Relaxed crystal structures

AgHgSe (C2/m), relaxed in r2SCAN:
{"group": "C2/m", "cell": {"a": 6.316, "b": 6.154, "c": 8.215, "beta": 103.73}, "sites": [["Ag", "4e", 0.25, 0.25, 0], ["Hg", "4i", 0.137, 0, 0.4033], ["Se", "4i", 0.4294, 0, 0.2351]]}

AgAuTe (C2/m), relaxed in r2SCAN:
{"group": "C2/m", "cell": {"a": 7.776, "b": 7.316, "c": 5.467, "beta": 97.57}, "sites": [["Ag", "4i", 0.0529, 0, 0.2581], ["Au", "4e", 0.25, 0.25, 0], ["Te", "4i", 0.309, 0, 0.6792]]}
